Ag4SiGeSe2S4 (Cm)

This crystal was modelled from Ag2GeTe3 (Imm2; itself a constructed crystal) by replacing 50% of the Ge by Si in an ordered pattern, then replacing Te by Se, then replacing 66.7% of the Se by S in an ordered pattern.

Method
Structure relaxed by r2SCAN in our DFT code. Also run on that structure: the hybrid HSE06 (VASP). Relaxed separately: PBEsol (our DFT code).

Computing times, on virtual CPUs of a shared Intel Xeon server
Method | k-points | One run
r2SCAN (our DFT code) | 5×5×4 | 3.9 min on 1 CPU
PBEsol (our DFT code) | 5×5×4 | 3.4 min on 1 CPU
SCAN (VASP) | 5×5×4 | not given
HISS (our DFT code) | 5×5×4 | 3.3 min on 6 CPUs
HSE06 (VASP) | 3×3×3 | not given
One run is the wall time to compute the 12-atom cell from scratch, at fixed geometry with those k-points, plus any analysis of its bands, orbitals and charges, which differs between methods.

The formation energy's elemental references include the S8 molecule. The density of states is a broadened average over interpolated bands, and can be 20% or more from the value at the Fermi level itself.

Structure
The crystal is monoclinic, Cm (No. 8), with a = 7.196 Å, b = 11.810 Å, c = 7.199 Å, β = 115.4°. Its sites are Si 2a (0.978, 0, 0.023); Ge 2a (0.476, 0, 0.524); Ag 4b (0.498, 0.3322, 0.498), 4b (0.001, 0.3298, 0.002); Se 2a (0.344, 0, 0.142), 2a (0.858, 0, 0.657); S 4b (0.388, 0.3499, 0.113), 4b (0.383, 0.1576, 0.617).

Properties
Property | r2SCAN | HSE06 | PBEsol
Band gap (eV) | 0.33 | 0.99 | 0.00
Formation energy (eV/atom) | −0.347 | n/a | −0.263
Volume per atom (Å³) | 23.03 | n/a | 22.31
Density of states within 0.4 eV of E_F (states/eV per atom) | n/a | n/a | 0.10

In r2SCAN the valence edge is mainly S p and Ag d. The hybrid HISS in our DFT code disagrees on the band gap, giving 1.52 eV.

Stability
At 0 K, r2SCAN finds no imaginary vibration at the zone centre. Its r2SCAN energy of mixing from Ag4SiGeSe6 and Ag4SiGeS6 in the Cm structure is −16 meV/atom.